Relaxed structures: P-6m2 NbN(10-11) on P-6m2 TaN(10-11)

1 cell of NbN(10-11) on 1 of TaN(10-11), with [1-210] along [1-210]; the film is strained by −0.1% and −0.6% in the plane and +0.3% along its normal. The learned potential PET-MAD placed the film on the substrate, for up to three pairs of terminations. DFT then relaxed up to 6 Å on each side of the interface, with the rest of the substrate held and the rest of the film rigid, and the same atoms of each slab alone.

The interface (14 N, 7 Nb and 7 Ta atoms), relaxed in r2SCAN+rVV10:
28
Lattice="2.9305 0 0 1.4652 3.8392 0 0 0 38.4" pbc="T T F"
N 2.93 2.987 6.567
Ta 1.47 1.493 6.813
N 2.931 0.914 8.392
Ta 2.932 3.108 8.691
N 1.465 2.589 10.312
Ta 2.931 0.962 10.599
N 1.465 0.446 12.182
Ta 1.465 2.646 12.5
N 2.931 2.124 14.091
Ta 1.465 0.483 14.402
N 1.466 3.806 15.975
Ta 2.93 2.159 16.313
N 1.464 1.677 17.894
Ta 1.464 3.83 18.23
Nb 1.468 1.693 20.146
N 0.002 0.006 20.443
Nb 2.931 3.38 22.058
N 1.465 1.733 22.398
Nb 2.93 1.232 23.977
N 2.93 3.433 24.288
Nb 1.465 2.925 25.884
N 2.93 1.288 26.203
Nb 1.466 0.78 27.796
N 1.465 2.986 28.109
Nb 2.932 2.487 29.727
N 1.466 0.837 30.022
Nb 2.937 0.285 31.607
N 2.93 2.638 31.851

The strained slab of P-6m2 NbN(10-11) alone (7 N and 7 Nb atoms), relaxed in r2SCAN+rVV10:
14
Lattice="2.9305 0 0 1.4652 3.8392 0 0 0 25.6" pbc="T T F"
Nb 1.464 1.484 6.949
N 1.464 3.629 7.286
Nb 2.929 3.163 8.822
N 1.465 1.514 9.117
Nb 2.93 1.03 10.741
N 2.93 3.228 11.053
Nb 1.464 2.724 12.648
N 2.929 1.086 12.967
Nb 1.465 0.579 14.56
N 1.464 2.785 14.873
Nb 2.931 2.286 16.491
N 1.465 0.636 16.786
Nb 2.936 0.083 18.371
N 2.929 2.437 18.615
